Relaxed structures: F-43m GaP(110) on R-3m Sb2Te3(0001)

4 cells of GaP(110) on 5 of Sb2Te3(0001), with [1-10] along [10-10]; the film is strained by −1.5% and −3.5% in the plane and +1.3% along its normal. The learned potential PET-MAD placed the film on the substrate, for up to three pairs of terminations. DFT then relaxed up to 6 Å on each side of the interface, with the rest of the substrate held and the rest of the film rigid, and the same atoms of each slab alone.

The interface (40 Ga, 40 P, 30 Sb and 45 Te atoms), relaxed in r2SCAN+rVV10:
155
Lattice="0 7.4168 0 -10.7052 -3.7084 0 0 0 64" pbc="T T F"
Te -8.559 0 7.596
Te -4.277 0 7.596
Te -10.701 3.709 7.596
Te -6.418 3.709 7.596
Te -2.136 3.709 7.596
Sb -8.56 -2.469 9.287
Sb -10.701 1.239 9.287
Sb -6.419 1.239 9.287
Sb -2.137 1.239 9.287
Sb -4.278 4.948 9.287
Te -10.703 -1.234 11.259
Te -6.421 -1.234 11.259
Te -8.562 2.474 11.259
Te -4.28 2.474 11.259
Te -2.139 6.183 11.259
Sb -8.564 0 13.227
Sb -4.282 0 13.227
Sb 0 0 13.227
Sb -6.423 3.708 13.227
Sb -2.141 3.708 13.227
Te -8.564 -2.472 14.928
Te -6.423 1.236 14.928
Te -2.141 1.236 14.928
Te -4.282 4.944 14.928
Te 0 4.944 14.928
Te -6.423 -1.236 17.957
Te -8.564 2.472 17.957
Te -4.282 2.472 17.957
Te 0 2.472 17.957
Te -2.141 6.181 17.957
Sb -8.564 0 19.658
Sb -4.282 0 19.658
Sb 0 0 19.658
Sb -6.423 3.708 19.658
Sb -2.141 3.708 19.658
Te -8.564 -2.472 21.632
Te -6.423 1.236 21.632
Te -2.141 1.236 21.632
Te -4.282 4.944 21.632
Te 0 4.944 21.632
Sb -6.423 -1.236 23.606
Sb -8.564 2.472 23.606
Sb -4.282 2.472 23.606
Sb 0 2.472 23.606
Sb -2.141 6.181 23.606
Te -8.564 0 25.307
Te -4.282 0 25.307
Te 0 0 25.307
Te -6.423 3.708 25.307
Te -2.141 3.708 25.307
Te -8.564 -2.472 28.336
Te -6.423 1.236 28.336
Te -2.141 1.236 28.336
Te -4.282 4.944 28.336
Te 0 4.944 28.336
Sb -6.423 -1.236 30.037
Sb -8.564 2.472 30.037
Sb -4.282 2.472 30.037
Sb 0 2.472 30.037
Sb -2.141 6.181 30.037
Te -8.551 -0.014 31.956
Te -4.269 0 32.015
Te -6.447 3.71 32.048
Te -2.151 3.699 31.973
Te -10.701 -3.7 32.066
Sb -10.7 1.203 33.922
Sb -8.573 -2.508 34.041
Sb -6.404 1.225 33.979
Sb -2.131 1.235 34.042
Sb -4.284 4.898 33.981
Te -8.611 2.446 35.619
Te -2.078 6.157 35.596
Te -6.327 -1.253 35.708
Te -4.356 2.464 35.726
Te -0.021 2.458 35.789
P -8.002 0.564 38.471
P -2.656 0.562 38.479
P -8.002 4.276 38.485
P -2.645 4.272 38.469
Ga -6.771 -1.288 38.994
Ga -1.407 2.414 38.958
Ga -6.808 2.419 39.057
Ga -1.463 6.128 39.074
Ga -9.107 -3.141 40.566
P -10.5 -1.291 40.621
P -5.135 -1.289 40.629
Ga -9.108 0.562 40.558
Ga -3.752 0.574 40.565
Ga -3.751 4.266 40.556
P -10.494 2.419 40.654
P -5.148 2.42 40.651
Ga -6.452 -1.29 42.582
P -7.845 0.561 42.557
P -2.49 0.567 42.562
Ga -6.465 2.418 42.599
Ga -1.101 2.42 42.582
P -7.843 4.276 42.562
P -2.492 4.27 42.558
Ga -1.111 6.126 42.598
Ga -9.126 -3.144 44.524
P -10.502 -1.289 44.524
P -5.149 -1.289 44.524
Ga -9.126 0.564 44.524
Ga -3.774 0.564 44.524
P -10.502 2.419 44.524
P -5.149 2.419 44.524
Ga -3.774 4.273 44.524
Ga -6.45 -1.29 46.471
P -7.826 0.565 46.472
P -2.473 0.565 46.472
Ga -6.45 2.419 46.471
Ga -1.097 2.419 46.471
P -7.826 4.273 46.472
P -2.473 4.273 46.472
Ga -1.097 6.127 46.471
Ga -9.126 -3.144 48.419
P -10.502 -1.289 48.419
P -5.149 -1.289 48.419
Ga -9.126 0.564 48.419
Ga -3.774 0.564 48.419
P -10.502 2.419 48.419
P -5.149 2.419 48.419
Ga -3.774 4.273 48.419
Ga -6.45 -1.29 50.366
P -7.826 0.565 50.366
P -2.473 0.565 50.366
Ga -6.45 2.419 50.366
Ga -1.097 2.419 50.366
P -7.826 4.273 50.366
P -2.473 4.273 50.366
Ga -1.097 6.127 50.366
Ga -9.145 -3.145 52.282
P -10.529 -1.291 52.33
P -5.176 -1.291 52.33
Ga -9.145 0.564 52.282
Ga -3.793 0.564 52.282
P -10.529 2.418 52.33
P -5.176 2.418 52.33
Ga -3.793 4.272 52.282
P -7.83 0.561 54.227
P -2.478 0.561 54.227
P -7.83 4.27 54.227
P -2.478 4.27 54.227
Ga -6.447 -1.293 54.338
Ga -6.447 2.416 54.338
Ga -1.094 2.416 54.338
Ga -1.094 6.124 54.338
Ga -9.514 -3.15 55.804
Ga -9.514 0.559 55.804
Ga -4.162 0.559 55.804
Ga -4.162 4.267 55.804
P -10.681 -1.296 56.434
P -5.328 -1.296 56.434
P -10.681 2.412 56.434
P -5.328 2.412 56.434

The strained slab of F-43m GaP(110) alone (40 Ga and 40 P atoms), relaxed in r2SCAN+rVV10:
80
Lattice="0 7.4168 0 -10.7052 -3.7084 0 0 0 32" pbc="T T F"
P -8.009 0.56 7.013
P -2.655 0.561 7.013
P -8.008 4.269 7.016
P -2.656 4.269 7.011
Ga -6.842 -1.293 7.641
Ga -6.842 2.415 7.642
Ga -1.489 2.415 7.639
Ga -1.49 6.124 7.64
Ga -9.127 -3.145 9.108
Ga -9.126 0.564 9.108
Ga -3.773 0.564 9.107
Ga -3.773 4.272 9.107
P -10.51 -1.29 9.214
P -5.156 -1.291 9.215
P -10.51 2.418 9.214
P -5.157 2.418 9.215
P -7.853 0.566 11.115
P -2.501 0.566 11.114
P -7.853 4.275 11.115
P -2.501 4.275 11.115
Ga -6.468 -1.288 11.162
Ga -6.469 2.42 11.162
Ga -1.116 2.421 11.161
Ga -1.116 6.129 11.162
Ga -9.128 -3.141 13.079
P -10.504 -1.287 13.079
P -5.151 -1.287 13.079
Ga -9.128 0.567 13.079
Ga -3.775 0.567 13.079
P -10.504 2.422 13.079
P -5.151 2.422 13.079
Ga -3.775 4.275 13.079
Ga -6.452 -1.287 15.026
P -7.827 0.567 15.027
P -2.475 0.567 15.027
Ga -6.452 2.421 15.026
Ga -1.099 2.421 15.026
P -7.827 4.276 15.027
P -2.475 4.276 15.027
Ga -1.099 6.13 15.026
Ga -9.128 -3.141 16.974
P -10.504 -1.287 16.974
P -5.151 -1.287 16.974
Ga -9.128 0.567 16.974
Ga -3.775 0.567 16.974
P -10.504 2.422 16.974
P -5.151 2.422 16.974
Ga -3.775 4.275 16.974
Ga -6.452 -1.287 18.921
P -7.827 0.567 18.921
P -2.475 0.567 18.921
Ga -6.452 2.421 18.921
Ga -1.099 2.421 18.921
P -7.827 4.276 18.921
P -2.475 4.276 18.921
Ga -1.099 6.13 18.921
Ga -9.147 -3.142 20.837
Ga -9.147 0.566 20.837
Ga -3.794 0.566 20.837
Ga -3.794 4.275 20.837
P -10.53 -1.288 20.884
P -5.178 -1.288 20.884
P -10.53 2.42 20.884
P -5.178 2.421 20.884
P -7.832 0.564 22.782
P -2.479 0.564 22.782
P -7.832 4.272 22.782
P -2.479 4.272 22.782
Ga -6.448 -1.29 22.893
Ga -6.448 2.418 22.893
Ga -1.096 2.418 22.893
Ga -1.096 6.127 22.893
Ga -9.516 -3.147 24.359
Ga -9.516 0.561 24.359
Ga -4.163 0.561 24.359
Ga -4.163 4.27 24.359
P -10.682 -1.293 24.988
P -5.33 -1.293 24.988
P -10.682 2.415 24.988
P -5.33 2.415 24.988
